Relaxed point defects in BiAsO4 (I41/a)

Each is one defect in a periodic cell, named by the atoms that it adds and removes. Nearby atoms may have rearranged, and its site needn't be the most stable one. Unless it was free, the lattice is the bulk crystal's, which may come from another functional.

As in place of one O atom (As11Bi10O39, charge -3), loosely relaxed in r2SCAN:
60
Lattice="7.6436 2.5479 -5.8506 -2.5479 7.6436 -5.8506 7.6436 2.5479 5.8506" pbc="T T T"
O 6.855 10.135 -9.217
O 5.681 7.613 -8.206
Bi 7.61 6.396 -7.448
As 5.127 8.985 -7.371
Bi 2.636 6.483 -7.127
O 8.898 8.141 -6.577
O 6.473 4.479 -6.387
O 3.924 8.313 -6.368
O 6.375 9.665 -6.449
O 4.121 5.488 -5.334
O 6.368 7.12 -5.277
O 8.875 10.715 -5.328
O 8.839 5.685 -5.227
O 2.014 6.979 -5.123
As -0.114 6.397 -4.577
Bi 7.712 3.809 -4.387
Bi 2.44 4.038 -4.42
As 10.219 6.238 -4.399
Bi 7.877 8.691 -4.395
Bi 2.686 8.828 -4.397
As 10.068 11.504 -4.413
As 5.195 6.334 -4.33
O 4.209 2.521 -3.496
O 10.911 4.947 -3.546
O 10.833 10.321 -3.472
O 5.925 5.111 -3.409
O 0.62 5.163 -3.449
O 4.399 7.548 -3.431
O 9.721 7.522 -3.417
As 6.046 10.287 -3.287
O 3.309 5.186 -2.513
O 6.853 2.548 -2.397
O 8.436 5.15 -2.386
O 6.964 7.583 -2.443
O 1.851 7.68 -2.423
O 12.176 7.509 -2.338
O 1.869 2.805 -2.244
O 8.491 10.001 -2.195
As 2.422 1.203 -1.636
As 2.491 6.35 -1.594
Bi 4.957 3.698 -1.47
Bi 10.187 3.805 -1.539
As 7.66 6.369 -1.47
As 12.781 6.306 -1.331
Bi 4.993 8.768 -1.199
O 3.739 1.882 -0.679
O 6.355 5.729 -0.597
O 8.825 7.252 -0.565
O 11.419 5.658 -0.519
O 3.634 6.988 -0.512
O 1.338 0.55 -0.421
O 8.825 4.807 0.294
O 6.354 3.266 0.371
O 3.731 4.382 0.421
O 13.825 4.628 0.523
O 5.875 8.143 0.831
As 7.562 4.112 1.215
Bi 4.872 6.358 1.553
O 6.891 5.359 2.174
O 5.794 2.456 3.643

As in place of one O atom (As11Bi10O39, charge +2, atomic moments summing to 0.8 μB), loosely relaxed in r2SCAN:
60
Lattice="7.6436 2.5479 -5.8506 -2.5479 7.6436 -5.8506 7.6436 2.5479 5.8506" pbc="T T T"
O 6.84 10.137 -9.322
O 5.814 7.564 -8.464
As 4.769 8.772 -7.888
Bi 7.628 6.442 -7.388
O 6.073 9.403 -6.737
O 3.823 8.19 -6.567
O 6.344 4.588 -6.375
O 8.96 8.28 -6.395
O 8.896 5.759 -5.261
O 1.211 7.11 -5.279
O 6.068 7.119 -5.291
O 11.493 12.27 -5.33
O 3.736 5.578 -5.237
O 9.105 10.743 -5.225
As 5.444 8.917 -5.137
Bi 7.681 3.9 -4.448
As 10.225 6.32 -4.377
As -0.031 6.369 -4.366
As 10.256 11.631 -4.354
Bi 2.441 3.707 -4.345
As 4.954 6.237 -4.254
Bi 2.405 8.965 -4.262
Bi 8.146 8.97 -4.222
O 4.323 2.61 -3.471
O 10.858 5.023 -3.444
O 5.845 5.077 -3.44
O 0.751 5.191 -3.412
O 4.313 7.524 -3.348
O 9.653 7.55 -3.342
O 11.076 10.51 -3.301
O 6.84 2.665 -2.549
O 3.304 5.163 -2.36
O 7.003 7.642 -2.387
O 1.795 7.697 -2.363
O 8.329 10.269 -2.365
O 1.781 2.559 -2.302
O 8.394 5.116 -2.333
O 12.035 7.6 -2.307
As 2.556 6.429 -1.495
As 7.646 6.373 -1.454
As 2.527 1.303 -1.402
Bi 5.098 3.835 -1.386
Bi 10.084 3.843 -1.387
As 12.753 6.345 -1.407
Bi 5.103 8.814 -1.31
Bi 10.194 8.8 -1.264
O 6.343 5.691 -0.596
O 1.276 0.559 -0.525
O 3.767 2 -0.482
O 11.484 5.586 -0.532
O 8.882 7.047 -0.475
O 3.793 7.139 -0.538
O 6.399 8.144 0.54
O 6.412 3.228 0.638
O 8.939 4.44 0.609
O 3.816 4.466 0.558
Bi 5.177 6.247 1.444
As 7.695 3.807 1.76
O 7.004 5.346 2.308
O 5.852 2.582 3.495

As in place of one O atom (As11Bi10O39, charge +4, atomic moments summing to 0.8 μB), loosely relaxed in r2SCAN:
60
Lattice="7.6436 2.5479 -5.8506 -2.5479 7.6436 -5.8506 7.6436 2.5479 5.8506" pbc="T T T"
O 6.522 9.805 -9.246
O 5.817 7.416 -8.326
As 5.069 8.934 -8.074
Bi 7.619 6.411 -7.336
O 6.225 9.542 -6.744
O 4.062 8.43 -6.55
O 8.956 8.254 -6.352
O 6.298 4.632 -6.349
As 5.194 9.12 -5.351
O 3.765 5.685 -5.269
O 6.192 7.195 -5.345
O 11.483 12.299 -5.328
O 8.871 5.821 -5.233
O 1.052 7.158 -5.179
O 9.151 10.655 -5.132
Bi 7.611 3.963 -4.435
As -0.118 6.231 -4.375
As 5.04 6.359 -4.363
As 10.206 6.354 -4.362
Bi 2.537 3.835 -4.322
Bi 8.001 8.895 -4.25
As 10.285 11.618 -4.322
Bi 2.218 8.883 -4.21
O 4.338 7.727 -3.58
O 5.798 5.155 -3.464
O 4.346 2.605 -3.44
O 10.738 5.017 -3.411
O 0.706 5.086 -3.436
O 9.655 7.733 -3.449
O 11.239 10.601 -3.267
O 6.863 2.798 -2.506
O 1.731 2.366 -2.44
O 3.253 5.163 -2.366
O 6.937 7.601 -2.375
O 8.354 10.145 -2.363
O 8.421 5.186 -2.305
O 11.929 7.527 -2.307
O 1.735 7.666 -2.35
Bi 5.05 3.817 -1.479
As 2.522 6.419 -1.463
As 2.525 1.203 -1.441
As 12.747 6.34 -1.391
As 7.624 6.389 -1.398
Bi 10.093 3.966 -1.285
Bi 5.071 8.845 -1.315
Bi 10.254 8.813 -1.326
O 3.812 7.096 -0.565
O 1.26 0.526 -0.523
O 3.741 1.968 -0.548
O 6.405 5.576 -0.518
O 11.511 5.591 -0.453
O 8.913 7.134 -0.506
O 6.372 8.019 0.472
O 6.687 2.99 0.641
O 3.902 4.358 0.627
O 8.995 4.518 0.675
Bi 5.161 6.187 1.44
As 7.887 3.827 1.845
O 6.922 5.147 2.381
O 5.831 2.59 3.494

As in place of one O atom (As11Bi10O39, charge +6, atomic moments summing to 0.8 μB), loosely relaxed in r2SCAN:
60
Lattice="7.6436 2.5479 -5.8506 -2.5479 7.6436 -5.8506 7.6436 2.5479 5.8506" pbc="T T T"
O 6.575 9.842 -9.19
O 5.835 7.473 -8.338
As 5.113 8.973 -7.965
Bi 7.737 6.451 -7.339
O 6.244 9.535 -6.66
O 4.102 8.365 -6.513
O 8.962 8.253 -6.399
O 6.056 4.793 -6.063
O 6.274 7.219 -5.448
As 5.267 8.86 -5.251
O 11.513 12.286 -5.29
O 3.648 5.675 -5.233
O 8.88 5.811 -5.224
O 0.998 7.15 -5.19
O 9.183 10.659 -5.169
As 5.16 6.144 -4.621
As -0.156 6.213 -4.35
Bi 2.519 3.813 -4.298
Bi 7.666 3.951 -4.339
As 10.21 6.348 -4.346
Bi 2.201 8.86 -4.298
Bi 8.041 8.956 -4.265
As 10.295 11.617 -4.311
Bi 12.548 8.862 -4.218
O 4.484 7.754 -3.917
O 4.334 2.607 -3.447
O 10.778 5.009 -3.408
O 0.723 5.096 -3.421
O 5.831 5.178 -3.427
O 9.663 7.747 -3.447
O 11.151 10.583 -3.213
O 6.844 2.78 -2.455
O 1.792 2.517 -2.366
O 3.24 5.106 -2.398
O 1.865 7.676 -2.372
O 8.244 10.156 -2.382
O 8.495 5.139 -2.316
O 6.894 7.523 -2.315
O 11.904 7.608 -2.226
As 2.454 1.237 -1.463
Bi 4.893 3.726 -1.522
As 2.574 6.389 -1.485
As 7.738 6.374 -1.453
Bi 10.259 3.886 -1.333
As 12.709 6.405 -1.308
Bi 5.049 8.899 -1.267
Bi 10.17 8.876 -1.268
O 3.763 1.902 -0.58
O 3.88 7.018 -0.591
O 1.18 0.583 -0.539
O 8.931 7.113 -0.479
O 11.479 5.579 -0.432
O 6.699 5.372 -0.348
O 6.318 7.998 0.519
O 3.915 4.335 0.647
O 6.673 2.857 0.725
O 9.069 4.299 0.735
As 7.416 4.382 0.957
O 6.832 5.194 2.291
O 5.914 2.724 3.628
